Relaxed structures from a DFT study of atomic H adsorbed on fluorinated monoclinic ZrO2(-111), with 18.0 F per nm²

They can include metastable forms and reference structures, such as a clean host or a free molecule. Learned potentials proposed many of the starting structures, and made any amorphous part.

A slab (F48HO48Zr36, net moment 1 μB), relaxed in r2SCAN+rVV10 with the first 48 atoms held:
133
Lattice="11.9703 0 0 -4.9808 11.1149 0 0 0 28" pbc="T T F"
F 9.416 1.998 5.005
F 3.769 5.708 5.004
F -1.879 9.416 5
F 6.556 1.361 5.582
F 0.907 5.067 5.582
F 7.224 8.771 5.582
F 2.499 2.95 5.812
F 8.819 6.657 5.812
F 3.168 10.36 5.813
F -0.054 2.424 5.918
F 6.268 6.127 5.92
F 0.618 9.832 5.919
F 1.662 0.015 6.116
F 7.983 3.722 6.116
F 2.332 7.427 6.116
F 10.669 0.321 6.457
F 5.018 4.027 6.457
F -0.633 7.733 6.457
Zr 9.733 2.516 6.792
Zr 4.082 6.221 6.792
Zr -1.568 9.925 6.79
O 4.276 0.652 6.855
O -1.375 4.358 6.854
O 4.945 8.062 6.856
Zr 6.382 0.217 7.083
Zr 0.731 3.923 7.081
Zr 7.05 7.628 7.082
Zr 3.832 2.529 7.253
Zr -1.818 6.235 7.253
Zr 4.502 9.94 7.253
F 8.421 0.907 7.529
F 2.77 4.612 7.528
F -2.88 8.319 7.529
Zr 0.495 0.382 7.725
Zr 6.815 4.087 7.724
Zr 1.165 7.793 7.724
F 1.828 2.098 7.913
F 8.149 5.802 7.914
F 2.499 9.507 7.915
O 5.924 2.207 7.965
O 0.273 5.912 7.965
O 6.593 9.617 7.966
O -0.662 2.122 8.224
O 5.658 5.827 8.225
O 0.008 9.533 8.225
O 8.57 3.279 8.473
O 2.92 6.984 8.473
O -2.73 10.69 8.473
O 3.851 2.961 9.199
O -1.802 6.666 9.211
O 4.513 10.371 9.201
O 6.661 0.24 9.527
O 1.009 3.934 9.519
O 7.317 7.647 9.536
O 0.228 0.29 9.836
O 6.543 3.993 9.84
O 0.894 7.695 9.841
Zr 5.569 2.017 10.123
Zr -0.095 5.724 10.127
Zr 6.201 9.429 10.135
O 4.257 0.464 10.315
Zr -0.282 2.354 10.337
O -1.391 4.16 10.313
Zr 6.045 6.07 10.34
O 4.907 7.862 10.32
Zr 0.375 9.768 10.339
Zr 8.61 3.545 10.543
Zr 2.953 7.228 10.541
O -1.586 9.152 10.508
Zr -2.679 10.944 10.509
O 9.721 1.737 10.551
O 4.08 5.43 10.58
Zr 8.442 0.174 10.77
Zr 2.769 3.872 10.757
Zr -2.869 7.573 10.81
O 2.444 9.309 11.042
O 1.793 1.887 11.058
O 8.083 5.604 11.063
O 7.325 1.96 11.385
O 1.677 5.651 11.363
O -4.014 9.373 11.367
O 4.465 2.904 11.678
O -1.161 6.634 11.702
O 5.152 10.344 11.702
O -0.253 2.566 12.411
O 6.084 6.393 12.43
O 0.366 9.964 12.427
O 9.03 3.795 12.63
O -2.329 11.086 12.647
O 3.333 7.466 12.679
O 2.395 3.671 12.926
F 6.464 3.81 12.937
O 3.047 11.098 12.923
O -3.266 7.316 13.04
F 0.884 7.478 13.001
Zr 2.164 9.231 13.122
F 0.151 0.077 13.152
Zr 1.499 1.772 13.156
Zr 7.848 5.459 13.195
F 5.54 1.234 13.364
F -0.047 4.954 13.373
F 6.266 8.787 13.469
Zr -3.538 9.388 13.511
Zr 4.474 3.33 13.614
Zr -1.118 7.054 13.654
Zr 5.109 10.793 13.717
Zr 7.564 1.985 13.789
Zr 1.997 5.659 13.832
O 9.642 1.599 14.001
O 4.108 5.231 13.956
Zr 4.94 7.095 14.041
Zr -1.4 3.386 14.093
O -1.544 8.886 14.244
Zr -0.746 10.753 14.192
F 3.298 1.814 14.408
F 3.927 9.225 14.414
F -2.273 5.535 14.46
F 0.386 2.266 14.767
F 6.639 5.877 14.789
F 1.059 9.628 14.783
F 8.253 3.607 14.872
F -2.917 10.849 14.93
F 5.809 2.919 15.057
F 0.274 6.603 15.077
F 2.915 7.058 15.067
F 7.44 0.859 15.31
F 1.882 4.508 15.336
F 6.032 10.612 15.389
F 7.888 8.395 15.472
H 6.927 8.213 15.722
F 5.595 7.841 15.792
F -1.23 3.75 15.939
F 4.574 0.212 15.953

A slab (F48HO48Zr36, net moment 1 μB), relaxed in r2SCAN+rVV10 with the first 48 atoms held:
133
Lattice="11.9703 0 0 -4.9808 11.1149 0 0 0 28" pbc="T T F"
F 9.416 1.998 5.005
F 3.769 5.708 5.004
F -1.879 9.416 5
F 6.556 1.361 5.582
F 0.907 5.067 5.582
F 7.224 8.771 5.582
F 2.499 2.95 5.812
F 8.819 6.657 5.812
F 3.168 10.36 5.813
F -0.054 2.424 5.918
F 6.268 6.127 5.92
F 0.618 9.832 5.919
F 1.662 0.015 6.116
F 7.983 3.722 6.116
F 2.332 7.427 6.116
F 10.669 0.321 6.457
F 5.018 4.027 6.457
F -0.633 7.733 6.457
Zr 9.733 2.516 6.792
Zr 4.082 6.221 6.792
Zr -1.568 9.925 6.79
O 4.276 0.652 6.855
O -1.375 4.358 6.854
O 4.945 8.062 6.856
Zr 6.382 0.217 7.083
Zr 0.731 3.923 7.081
Zr 7.05 7.628 7.082
Zr 3.832 2.529 7.253
Zr -1.818 6.235 7.253
Zr 4.502 9.94 7.253
F 8.421 0.907 7.529
F 2.77 4.612 7.528
F -2.88 8.319 7.529
Zr 0.495 0.382 7.725
Zr 6.815 4.087 7.724
Zr 1.165 7.793 7.724
F 1.828 2.098 7.913
F 8.149 5.802 7.914
F 2.499 9.507 7.915
O 5.924 2.207 7.965
O 0.273 5.912 7.965
O 6.593 9.617 7.966
O -0.662 2.122 8.224
O 5.658 5.827 8.225
O 0.008 9.533 8.225
O 8.57 3.279 8.473
O 2.92 6.984 8.473
O -2.73 10.69 8.473
O 3.847 2.958 9.201
O -1.8 6.666 9.21
O 4.514 10.371 9.203
O 6.662 0.241 9.523
O 1.007 3.933 9.526
O 7.317 7.647 9.533
O 0.226 0.291 9.835
O 6.545 3.993 9.843
O 0.893 7.693 9.844
Zr 5.569 2.021 10.123
Zr -0.097 5.723 10.132
Zr 6.202 9.423 10.124
O 4.261 0.466 10.312
Zr -0.28 2.351 10.349
O -1.391 4.157 10.327
Zr 6.045 6.068 10.348
O 4.908 7.862 10.315
Zr 0.375 9.768 10.339
Zr 8.611 3.54 10.546
Zr 2.953 7.229 10.546
O -1.585 9.155 10.501
Zr -2.676 10.955 10.498
O 9.724 1.73 10.562
O 4.074 5.429 10.579
Zr 8.43 0.172 10.767
Zr 2.768 3.869 10.764
Zr -2.865 7.575 10.8
O 2.439 9.315 11.042
O 1.793 1.883 11.068
O 8.101 5.603 11.058
O 7.324 1.954 11.379
O 1.67 5.648 11.376
O -4.015 9.377 11.353
O 4.476 2.917 11.682
O -1.177 6.637 11.704
O 5.149 10.332 11.709
O -0.243 2.568 12.424
O 6.087 6.363 12.421
O 0.366 9.961 12.429
O 9.007 3.762 12.648
O -2.31 11.081 12.622
O 3.332 7.482 12.658
O 2.397 3.661 12.932
O 3.06 11.093 12.923
F 6.478 3.802 12.957
F 0.857 7.48 13.003
F 0.135 0.077 13.126
O -3.285 7.34 13.059
Zr 2.162 9.21 13.132
Zr 1.509 1.763 13.182
Zr 7.837 5.473 13.183
F 5.562 1.237 13.364
F -0.077 4.959 13.361
F 6.262 8.77 13.488
Zr -3.525 9.418 13.464
Zr 4.486 3.357 13.619
Zr -1.15 7.08 13.657
Zr 5.109 10.768 13.692
Zr 7.583 1.979 13.796
Zr 1.955 5.655 13.822
O 9.677 1.56 14.032
O 4.069 5.243 13.999
Zr -1.404 3.382 14.102
Zr 4.918 7.098 14.082
Zr -0.731 10.769 14.179
O -1.576 8.924 14.266
F 3.336 1.825 14.399
F -2.294 5.537 14.444
F 3.916 9.245 14.423
F 0.374 2.238 14.781
F 6.673 5.919 14.787
F 1.052 9.645 14.785
F 8.302 3.549 14.918
F -2.982 10.976 14.857
F 2.76 7.128 14.993
F 5.814 2.924 15.063
F 0.196 6.608 15.086
F 7.439 0.851 15.314
F 1.812 4.512 15.328
F 6.083 10.46 15.418
F 7.813 8.746 15.542
H 7.067 9.349 15.742
F -1.186 3.795 15.931
F 5.255 7.65 15.871
F 4.526 0.184 15.965

A slab (F48HO48Zr36, net moment 1 μB), relaxed in r2SCAN+rVV10 with the first 48 atoms held:
133
Lattice="11.9703 0 0 -4.9808 11.1149 0 0 0 28" pbc="T T F"
F 9.416 1.998 5.005
F 3.769 5.708 5.004
F -1.879 9.416 5
F 6.556 1.361 5.582
F 0.907 5.067 5.582
F 7.224 8.771 5.582
F 2.499 2.95 5.812
F 8.819 6.657 5.812
F 3.168 10.36 5.813
F -0.054 2.424 5.918
F 6.268 6.127 5.92
F 0.618 9.832 5.919
F 1.662 0.015 6.116
F 7.983 3.722 6.116
F 2.332 7.427 6.116
F 10.669 0.321 6.457
F 5.018 4.027 6.457
F -0.633 7.733 6.457
Zr 9.733 2.516 6.792
Zr 4.082 6.221 6.792
Zr -1.568 9.925 6.79
O 4.276 0.652 6.855
O -1.375 4.358 6.854
O 4.945 8.062 6.856
Zr 6.382 0.217 7.083
Zr 0.731 3.923 7.081
Zr 7.05 7.628 7.082
Zr 3.832 2.529 7.253
Zr -1.818 6.235 7.253
Zr 4.502 9.94 7.253
F 8.421 0.907 7.529
F 2.77 4.612 7.528
F -2.88 8.319 7.529
Zr 0.495 0.382 7.725
Zr 6.815 4.087 7.724
Zr 1.165 7.793 7.724
F 1.828 2.098 7.913
F 8.149 5.802 7.914
F 2.499 9.507 7.915
O 5.924 2.207 7.965
O 0.273 5.912 7.965
O 6.593 9.617 7.966
O -0.662 2.122 8.224
O 5.658 5.827 8.225
O 0.008 9.533 8.225
O 8.57 3.279 8.473
O 2.92 6.984 8.473
O -2.73 10.69 8.473
O 3.856 2.976 9.198
O -1.803 6.668 9.203
O 4.525 10.374 9.193
O 6.659 0.242 9.504
O 1.003 3.957 9.519
O 7.331 7.641 9.519
O 0.227 0.289 9.837
O 6.545 3.995 9.843
O 0.888 7.698 9.839
Zr 5.555 2.023 10.129
Zr -0.101 5.73 10.134
Zr 6.239 9.425 10.123
O 4.249 0.462 10.275
Zr -0.275 2.361 10.333
O -1.407 4.166 10.337
Zr 6.03 6.065 10.339
O 4.92 7.871 10.3
Zr 0.386 9.783 10.341
Zr 8.604 3.53 10.549
Zr 2.953 7.256 10.541
Zr -2.687 10.952 10.542
O 9.722 1.737 10.593
O 4.063 5.443 10.567
O -1.567 9.144 10.586
Zr 8.426 0.159 10.732
Zr 2.776 3.879 10.746
Zr -2.879 7.587 10.759
O 1.798 1.905 11.011
O 2.432 9.32 11.028
O 8.092 5.603 11.065
O 7.31 1.951 11.375
O 1.664 5.677 11.384
O -3.971 9.367 11.369
O 4.475 2.908 11.7
O -1.194 6.636 11.69
O 5.175 10.333 11.66
O -0.21 2.623 12.382
O 6.034 6.318 12.404
O 0.452 10.167 12.417
O 3.313 7.525 12.648
O 2.694 0.105 12.653
O 8.921 3.761 12.753
O 2.4 3.701 12.896
O -3.27 7.398 12.922
O 3.112 11.073 12.872
F 0.206 0.097 12.974
F 0.797 7.57 12.967
Zr 1.522 1.81 13.131
F 6.427 3.807 13.1
Zr 7.776 5.543 13.158
Zr 2.168 9.255 13.161
F -0.113 5.029 13.343
F 6.229 8.67 13.365
Zr 7.795 1.98 13.646
Zr -1.204 7.068 13.643
Zr 5.187 10.739 13.614
F 5.572 1.463 13.66
Zr 4.415 3.394 13.655
Zr 1.926 5.733 13.746
Zr -3.689 9.39 13.817
O 9.859 1.52 13.944
O 4.001 5.31 13.966
O -1.579 8.976 13.98
Zr -1.338 3.374 14.098
Zr 4.863 7.131 14.122
Zr -0.73 10.836 14.127
F 3.251 1.892 14.466
F -2.4 5.55 14.459
F 3.961 9.283 14.454
F 0.433 2.253 14.777
F 6.642 6.025 14.773
F 1.014 9.643 14.776
F 2.662 7.233 14.938
F -2.892 10.877 14.976
F 0.122 6.673 15.082
F 6.545 10.315 15.06
F 7.646 3.618 15.237
F 7.595 0.944 15.257
F 1.734 4.588 15.253
F 8.162 8.238 15.32
F 5.385 3.433 15.479
H 6.622 3.59 15.516
F 4.523 0.188 15.936
F 5.104 7.563 15.944
F -1.421 3.652 15.965
